Relaxed surfaces of Ag2HgGeSe2S2 (C2)

Miller indices refer to the conventional cell with roughly a = 13.1 Å, b = 5.9 Å, c = 5.9 Å, beta = 116.1°. A slab's termination, or an adsorbate's site, needn't be the most stable one. Unless it was free, the lattice is the bulk crystal's, which may come from another functional.

A (100) slab with H added as an adsorbate (4 Ag, 2 Ge, 1 H, 2 Hg, 4 S and 4 Se atoms), relaxed in RPBE with the first 11 atoms held:
17
Lattice="5.9302 0 0 0 5.9518 0 0 0 26.5198" pbc="T T F"
Ag 5.874 0.084 7.104
Se 1.474 2.018 7.426
S 4.44 4.2 7.592
Hg 2.863 0.097 8.848
Ge 5.863 3.109 9.019
S 4.664 1.686 10.33
Se 1.282 4.497 10.503
Ag 3.024 2.925 11.839
Ag 0.059 0.415 12.181
Se 4.248 4.794 13.516
S 1.699 1.654 13.689
Ge 2.855 0.269 14.968
Hg 5.552 3.488 15.355
H 0.554 2.651 16.568
S 1.521 5.353 16.551
Se 4.111 1.327 16.743
Ag 2.412 3.14 16.89

A (100) slab (4 Ag, 2 Ge, 2 Hg, 4 S and 4 Se atoms), relaxed in RPBE with the first 11 atoms held:
16
Lattice="5.9302 0 0 0 5.9518 0 0 0 26.5198" pbc="T T F"
Ag 5.874 0.084 7.104
Se 1.474 2.018 7.426
S 4.44 4.2 7.592
Hg 2.863 0.097 8.848
Ge 5.863 3.109 9.019
S 4.664 1.686 10.33
Se 1.282 4.497 10.503
Ag 3.024 2.925 11.839
Ag 0.059 0.415 12.181
Se 4.248 4.794 13.516
S 1.699 1.654 13.689
Ge 2.89 0.227 15.004
Hg 5.802 3.238 15.169
S 1.464 5.085 16.424
Se 4.433 1.316 16.599
Ag 2.898 3.25 16.906
